Relaxed surfaces of Ga5TiO9F (C2/m)

Miller indices refer to the conventional cell with roughly a = 12.2 Å, b = 3.0 Å, c = 18.4 Å, beta = 94.2°. A slab's termination, or an adsorbate's site, needn't be the most stable one. Unless it was free, the lattice is the bulk crystal's, which may come from another functional.

A (001) slab (2 F, 10 Ga, 18 O and 2 Ti atoms), relaxed in r2SCAN+rVV10:
32
Lattice="3.0685 0 0 -1.5342 6.2265 0 0 0 32.4011" pbc="T T F"
F 1.534 6.142 7.421
O 0 3.903 8.494
Ga 0 0.697 8.963
O 1.534 1.712 9.226
Ti 1.534 3.66 9.43
O 1.534 5.548 10.265
O 0 3.47 11.002
Ga 0 5.368 11.678
O 1.534 1.083 11.947
Ga 0 2.077 12.238
O 1.534 5.06 12.822
O 0 2.554 14.009
Ga 1.534 5.541 14.589
O 1.534 0.306 14.857
Ga 1.534 2.241 15.157
O 1.534 4.147 15.837
O 0 2.08 16.564
Ga 0 3.986 17.244
O 0 5.92 17.544
Ga 0 0.685 17.812
O 1.534 3.672 18.392
O 0 1.167 19.579
Ga 1.534 4.15 20.164
O 0 5.143 20.454
Ga 1.534 0.859 20.723
O 1.534 2.757 21.4
O 0 0.678 22.136
Ti 0 2.566 22.971
O 0 4.514 23.175
Ga 1.534 5.53 23.438
O 1.534 2.324 23.907
F 0 0.085 24.98

A (001) slab (4 F, 20 Ga, 36 O and 4 Ti atoms), relaxed in r2SCAN+rVV10 with the first 34 atoms held:
64
Lattice="3.0685 0 0 -1.5342 6.2265 0 0 0 50.7906" pbc="T T F"
O 1.534 4.153 15.838
O 0 2.074 16.563
Ga 0 3.993 17.254
O 0 5.931 17.581
Ga 0 0.71 17.869
O 1.534 3.639 18.418
O 0 1.197 19.656
Ga 1.534 4.134 20.203
O 0 5.137 20.514
Ga 1.534 0.849 20.82
O 1.534 2.773 21.493
O 0 0.679 22.253
Ti 0 2.584 23.047
O 0 4.556 23.303
Ga 1.534 5.54 23.633
O 1.534 2.348 23.982
F 0 0.424 25.051
F 1.534 4.335 25.739
O 0 2.411 26.808
Ga 1.534 5.445 27.158
O 1.534 0.203 27.488
Ti 1.534 2.174 27.744
O 1.534 4.079 28.537
O 0 1.986 29.298
Ga 0 3.91 29.97
O 0 5.848 30.277
Ga 0 0.624 30.588
O 1.534 3.562 31.134
O 0 1.119 32.372
Ga 1.534 4.049 32.921
O 0 5.054 33.209
Ga 1.534 0.766 33.537
O 1.534 2.685 34.227
O 0 0.606 34.953
F 1.534 6.143 7.434
O 0 3.904 8.504
Ga 0 0.7 8.974
O 1.534 1.715 9.239
Ti 1.534 3.664 9.44
O 1.534 5.551 10.275
O 0 3.473 11.012
Ga 0 5.372 11.688
O 1.534 1.086 11.958
Ga 0 2.08 12.247
O 1.534 5.064 12.83
O 0 2.554 14.018
Ga 1.534 5.549 14.596
O 1.534 0.307 14.871
Ga 1.534 2.238 15.166
Ga 0 2.52 35.625
O 0 4.452 35.92
Ga 1.534 5.436 36.195
O 1.534 2.204 36.773
O 1.534 5.921 37.96
Ga 1.534 2.679 38.544
O 0 3.672 38.833
Ga 0 5.614 39.102
O 1.534 1.285 39.779
O 1.534 5.434 40.515
Ti 0 1.094 41.35
O 0 3.044 41.552
Ga 1.534 4.059 41.816
O 1.534 0.855 42.286
F 1.534 4.843 43.357
